Relaxed crystal structures

Gd3HfO5N (Cmc21), relaxed in r2SCAN:
{"group": "Cmc2_1", "cell": {"a": 9.135, "b": 11.181, "c": 5.661}, "sites": [["Gd", "4a", 0, 0.0968, 0], ["Gd", "8b", 0.1969, 0.3899, 0.0159], ["Hf", "4a", 0, 0.3511, 0.5283], ["O", "4a", 0, 0.2742, 0.1882], ["N", "4a", 0, 0.487, 0.7857], ["O", "8b", 0.1649, 0.2658, 0.6767], ["O", "8b", 0.1561, 0.0033, 0.2565]]}

Gd3AlS6 (Cmc21), relaxed in r2SCAN:
{"group": "Cmc2_1", "cell": {"a": 10.781, "b": 13.388, "c": 6.494}, "sites": [["Gd", "4a", 0, 0.0999, 0], ["Gd", "8b", 0.1846, 0.3995, 0.0837], ["Al", "4a", 0, 0.3003, 0.6253], ["S", "4a", 0, 0.2833, 0.2808], ["S", "4a", 0, 0.4575, 0.7611], ["S", "8b", 0.163, 0.2346, 0.7941], ["S", "8b", 0.1623, 0.0279, 0.2915]]}

Gd3MgHO5 (Cmc21), relaxed in r2SCAN:
{"group": "Cmc2_1", "cell": {"a": 9.115, "b": 11.211, "c": 5.572}, "sites": [["Gd", "4a", 0, 0.1041, 0], ["Gd", "8b", 0.2059, 0.3819, 0.0512], ["Mg", "4a", 0, 0.3076, 0.5664], ["O", "4a", 0, 0.2923, 0.2214], ["H", "4a", 0, 0.4665, 0.6916], ["O", "8b", 0.1559, 0.239, 0.7599], ["O", "8b", 0.1604, 0.0169, 0.2752]]}

La2GdHfO5N (Cmc21), relaxed in r2SCAN:
{"group": "Cmc2_1", "cell": {"a": 9.542, "b": 11.481, "c": 5.81}, "sites": [["Gd", "4a", 0, 0.0876, 0], ["La", "8b", 0.2037, 0.3822, -0.0334], ["Hf", "4a", 0, 0.3656, 0.4666], ["O", "4a", 0, 0.2697, 0.1412], ["N", "4a", 0, 0.4879, 0.7389], ["O", "8b", 0.1751, 0.2927, 0.5804], ["O", "8b", 0.1479, -0.0094, 0.2342]]}

Gd2MgThO6 (Cmc21), relaxed in r2SCAN:
{"group": "Cmc2_1", "cell": {"a": 9.011, "b": 11.399, "c": 5.56}, "sites": [["Th", "4a", 0, 0.1128, 0], ["Gd", "8b", 0.1873, 0.3945, 0.0505], ["Mg", "4a", 0, 0.3145, 0.579], ["O", "4a", 0, 0.283, 0.2322], ["O", "4a", 0, 0.465, 0.758], ["O", "8b", 0.1591, 0.2343, 0.7681], ["O", "8b", 0.1591, 0.0161, 0.2755]]}

Gd3SiO5N (Cmc21), relaxed in r2SCAN:
{"group": "Cmc2_1", "cell": {"a": 8.923, "b": 11.341, "c": 5.366}, "sites": [["Gd", "4a", 0, 0.1028, 0], ["Gd", "8b", 0.1865, 0.4004, 0.036], ["Si", "4a", 0, 0.3075, 0.5863], ["O", "4a", 0, 0.283, 0.28], ["N", "4a", 0, 0.4475, 0.6962], ["O", "8b", 0.1448, 0.239, 0.7228], ["O", "8b", 0.158, 0.013, 0.2737]]}

Gd3SiON3H2 (Cmc21), relaxed in r2SCAN:
{"group": "Cmc2_1", "cell": {"a": 9.186, "b": 11.302, "c": 5.232}, "sites": [["Gd", "4a", 0, 0.1213, 0], ["Gd", "8b", 0.1803, 0.3888, 0.0539], ["Si", "4a", 0, 0.3024, 0.6092], ["O", "4a", 0, 0.2822, 0.2854], ["N", "4a", 0, 0.4463, 0.7119], ["N", "8b", 0.1482, 0.2321, 0.7528], ["H", "8b", 0.1522, 0.0145, 0.2971]]}

Gd2ThSiO4N2 (Cmc21), relaxed in HSE06:
{"group": "Cmc2_1", "cell": {"a": 9.014, "b": 11.484, "c": 5.398}, "sites": [["Th", "4a", 0, 0.1124, 0], ["Gd", "8b", 0.1809, 0.3998, 0.0276], ["Si", "4a", 0, 0.3081, 0.5657], ["N", "4a", 0, 0.2818, 0.2536], ["N", "4a", 0, 0.4453, 0.6905], ["O", "8b", 0.1424, 0.2392, 0.7149], ["O", "8b", 0.1565, 0.0098, 0.2636]]}

Gd3TiO5N (Cmc21), relaxed in HSE06:
{"group": "Cmc2_1", "cell": {"a": 8.997, "b": 11.383, "c": 5.526}, "sites": [["Gd", "4a", 0, 0.1013, 0], ["Gd", "8b", 0.189, 0.3997, 0.0341], ["Ti", "4a", 0, 0.3037, 0.5768], ["O", "4a", 0, 0.2841, 0.236], ["N", "4a", 0, 0.4502, 0.6986], ["O", "8b", 0.1547, 0.2356, 0.745], ["O", "8b", 0.1586, 0.0137, 0.2705]]}

Gd3GeO5N (Cmc21), relaxed in r2SCAN:
{"group": "Cmc2_1", "cell": {"a": 8.98, "b": 11.414, "c": 5.455}, "sites": [["Gd", "4a", 0, 0.1015, 0], ["Gd", "8b", 0.1891, 0.4001, 0.0393], ["Ge", "4a", 0, 0.3112, 0.5835], ["O", "4a", 0, 0.2807, 0.2603], ["N", "4a", 0, 0.4558, 0.7131], ["O", "8b", 0.1513, 0.2362, 0.7371], ["O", "8b", 0.1581, 0.0139, 0.2741]]}

Gd3TaO4N2 (Cmc21), relaxed in HSE06:
{"group": "Cmc2_1", "cell": {"a": 9.096, "b": 11.577, "c": 5.597}, "sites": [["Gd", "4a", 0, 0.099, 0], ["Gd", "8b", 0.1883, 0.4009, 0.0205], ["Ta", "4a", 0, 0.2998, 0.5515], ["N", "4a", 0, 0.283, 0.212], ["N", "4a", 0, 0.4519, 0.6672], ["O", "8b", 0.1594, 0.2334, 0.7212], ["O", "8b", 0.1598, 0.0104, 0.2567]]}

Gd3ZrO5N (Cmc21), relaxed in HSE06:
{"group": "Cmc2_1", "cell": {"a": 9.14, "b": 11.187, "c": 5.671}, "sites": [["Gd", "4a", 0, 0.0967, 0], ["Gd", "8b", 0.1962, 0.3908, 0.019], ["Zr", "4a", 0, 0.3482, 0.5331], ["O", "4a", 0, 0.2743, 0.1891], ["N", "4a", 0, 0.4863, 0.7854], ["O", "8b", 0.1637, 0.2628, 0.6864], ["O", "8b", 0.1564, 0.0044, 0.2583]]}

Gd3ZrO5N (Cmc21), relaxed in HSE06:
{"group": "Cmc2_1", "cell": {"a": 9.119, "b": 11.343, "c": 5.764}, "sites": [["Gd", "4a", 0, 0.0907, 0], ["Gd", "8b", 0.2077, 0.3761, -0.0271], ["Zr", "4a", 0, 0.3544, 0.4696], ["N", "4a", 0, 0.2779, 0.1569], ["O", "4a", 0, 0.4781, 0.8104], ["O", "8b", 0.1726, 0.2825, 0.6222], ["O", "8b", 0.1592, -0.0097, 0.2349]]}

Gd2LuTiO5N (Cmc21), relaxed in r2SCAN:
{"group": "Cmc2_1", "cell": {"a": 8.953, "b": 11.192, "c": 5.457}, "sites": [["Lu", "4a", 0, 0.0972, 0], ["Gd", "8b", 0.1894, 0.399, 0.0385], ["Ti", "4a", 0, 0.298, 0.5805], ["O", "4a", 0, 0.277, 0.2356], ["N", "4a", 0, 0.4492, 0.6963], ["O", "8b", 0.1541, 0.2307, 0.7608], ["O", "8b", 0.154, 0.0174, 0.2705]]}
